Relaxed structures: R-3c CaCO3(10-14) on R-3c AlF3(0001)

1 cell of CaCO3(10-14) on 2 of AlF3(0001), with [1-210] along [11-20]; the film is strained by +3.2% and −4.2% in the plane and +0.4% along its normal. The learned potential PET-MAD placed the film on the substrate, for up to three pairs of terminations. DFT then relaxed up to 6 Å on each side of the interface, with the rest of the substrate held and the rest of the film rigid, and the same atoms of each slab alone.

The interface (18 Al, 12 C, 12 Ca, 54 F and 36 O atoms), relaxed in r2SCAN+rVV10:
132
Lattice="-2.3976 4.1527 0 -7.1927 -4.1527 0 0 0 50.4" pbc="T T F"
F -7.158 1.402 6.835
F -2.073 2.295 7.044
F -3.46 0.077 7.433
Al -2.571 1.254 8.22
Al -4.777 -2.737 8.446
F -6.3 -2.504 9.248
F -6.731 -0.065 9.237
F -3.912 1.683 9.332
F -3.857 -1.637 9.394
F -1.841 0.026 9.361
F -1.513 2.45 9.42
Al -7.271 -1.414 10.374
Al -2.357 -1.341 10.399
F -5.776 -1.108 11.386
F -3.347 -0.256 11.438
F -8.133 -0.234 11.42
F -5.297 1.395 11.416
F -7.67 -2.777 11.453
F -3.332 3.034 11.452
Al -9.582 -0.001 12.486
Al -4.805 0.003 12.463
F -6.236 -3.041 13.517
F -4.311 -1.384 13.517
F -6.236 0.273 13.517
F -1.441 0.272 13.517
F -3.839 1.112 13.517
F -1.913 2.768 13.517
Al -4.795 -2.768 14.557
Al -2.398 1.384 14.557
F -5.752 -1.657 15.597
F -7.677 0 15.597
F -2.882 0 15.597
F -5.752 1.657 15.597
F -0.957 1.657 15.597
F -3.354 2.496 15.597
Al -7.193 -1.384 16.637
Al -2.398 -1.384 16.637
F -6.708 -2.768 17.677
F -8.634 -1.112 17.677
F -3.839 -1.112 17.677
F -6.236 -0.272 17.677
F -1.441 -0.272 17.677
F -4.311 1.384 17.677
Al -4.795 0 18.717
Al 0 0 18.717
F -5.28 -1.384 19.757
F -8.149 0.272 19.757
F -3.354 0.272 19.757
F -5.752 1.112 19.757
F -0.956 1.112 19.757
F -2.882 2.768 19.757
Al -4.801 -2.763 20.8
Al -2.391 1.383 20.799
F -6.256 -2.503 21.836
F -3.826 -1.649 21.82
F -6.733 0.008 21.84
F -1.889 -0.009 21.826
F -3.848 1.618 21.833
F -1.433 2.473 21.87
Al -7.169 -1.37 22.907
Al -4.774 2.764 22.86
F -5.638 -1.087 23.789
F -3.301 -0.292 23.93
F -5.349 1.43 23.936
F -3.277 2.981 23.851
F -7.628 -2.714 24.048
F -8.152 -0.314 23.986
Al -4.746 0.091 24.901
Al -0.067 -0.01 24.976
F -1.443 -0.203 25.992
F -3.8 1.017 25.975
F -5.826 -0.488 26.067
O -8.689 0.474 26.397
O -8.514 -1.48 27.484
C -8.868 -0.259 27.503
O -3.733 -1.373 27.825
Ca -2.502 0.603 27.901
Ca -6.075 -1.627 27.989
C -5.75 1.651 28.318
O -6.963 -3.833 28.515
O -6.629 0.726 28.478
O -4.523 1.488 28.672
O -2.143 0.156 30.187
O -6.077 -1.412 30.315
Ca -7.895 0.153 30.77
O -1.826 2.249 30.803
C -1.456 1.019 30.868
Ca -4.188 2.065 30.908
C -5 -1.164 31.002
O -4.115 -2.082 31.063
O -4.86 -0.061 31.634
O -0.485 0.658 31.616
O -7.514 -0.392 33.071
O -4.459 2.762 33.056
Ca -7.684 -2.56 33.844
O -5.31 -2.45 33.793
Ca -4.086 -0.48 33.847
C -7.109 0.571 33.83
O -2.862 1.492 33.895
C -3.467 2.619 33.858
O -6.116 0.425 34.632
O -3.067 3.577 34.623
O -7.667 -1.859 36.084
O -3.53 -0.86 36.098
O -3.723 1.234 36.82
O -6.07 -3.128 36.922
C -6.675 -2.002 36.885
C -3.124 0.103 36.857
Ca -6.096 1.124 36.871
Ca -2.499 3.205 36.874
O -6.275 -1.044 37.65
O -2.131 -0.043 37.659
O -6.139 1.777 39.113
O -1.965 2.844 39.121
O -7.022 -3.411 39.94
Ca -5.723 -1.457 39.918
C -8.763 -0.36 39.887
O -4.493 0.524 39.922
Ca -2.156 0.658 39.921
C -5.126 1.64 39.885
O -7.714 -0.493 40.615
O -4.732 2.607 40.632
O -2.169 1.411 42.148
O -5.128 -1.815 42.168
Ca -7.933 0.136 42.825
Ca -4.274 2.132 42.841
C -4.801 -0.796 42.899
C -1.142 1.172 42.903
O -0.674 -0.035 42.958
O -5.615 0.211 42.966
O -3.694 -0.748 43.514
O -7.765 -2.055 43.553

The strained slab of R-3c CaCO3(10-14) alone (12 C, 12 Ca and 36 O atoms), relaxed in r2SCAN+rVV10:
60
Lattice="-2.3976 4.1527 0 -7.1927 -4.1527 0 0 0 30.24" pbc="T T F"
O -6.035 0.632 6.942
O -2.89 3.448 6.983
O -8.146 -1.63 7.543
O -3.491 -1.391 7.547
C -8.976 -0.633 7.601
Ca -2.298 0.602 7.648
C -5.441 1.545 7.592
Ca -5.828 -1.567 7.662
O -8.669 0.395 8.329
O -4.416 1.283 8.344
O -6.061 -0.942 9.871
O -1.861 0.117 9.857
O -4.347 -2.167 10.545
C -5.01 -1.069 10.602
Ca -8.047 0.034 10.566
C -1.456 1.086 10.599
Ca -4.419 2.063 10.56
O -2.084 2.206 10.558
O -7.634 -3.207 11.368
O -4.623 -0.118 11.369
O -7.504 -0.385 12.833
O -4.449 2.768 12.819
Ca -7.673 -2.554 13.607
O -5.299 -2.444 13.556
Ca -4.076 -0.473 13.61
C -7.098 0.578 13.592
C -3.456 2.625 13.62
O -2.852 1.499 13.658
O -6.105 0.432 14.395
O -3.056 3.584 14.386
O -7.657 -1.852 15.846
O -3.519 -0.853 15.861
C -6.664 -1.995 16.648
C -3.114 0.11 16.62
Ca -6.086 1.131 16.634
O -3.712 1.241 16.583
Ca -2.489 3.211 16.637
O -6.06 -3.121 16.685
O -6.264 -1.037 17.413
O -2.12 -0.036 17.422
O -6.128 1.784 18.876
O -1.954 2.851 18.884
C -8.753 -0.353 19.649
C -5.115 1.647 19.647
O -7.012 -3.404 19.703
Ca -5.712 -1.45 19.681
O -4.482 0.531 19.685
Ca -2.146 0.664 19.684
O -7.703 -0.486 20.378
O -4.722 2.614 20.395
O -5.117 -1.808 21.931
O -2.158 1.418 21.911
Ca -7.922 0.143 22.588
Ca -4.264 2.139 22.604
C -4.79 -0.789 22.661
O -0.664 -0.029 22.721
O -5.604 0.218 22.728
C -1.131 1.179 22.666
O -7.755 -2.048 23.316
O -3.683 -0.741 23.277
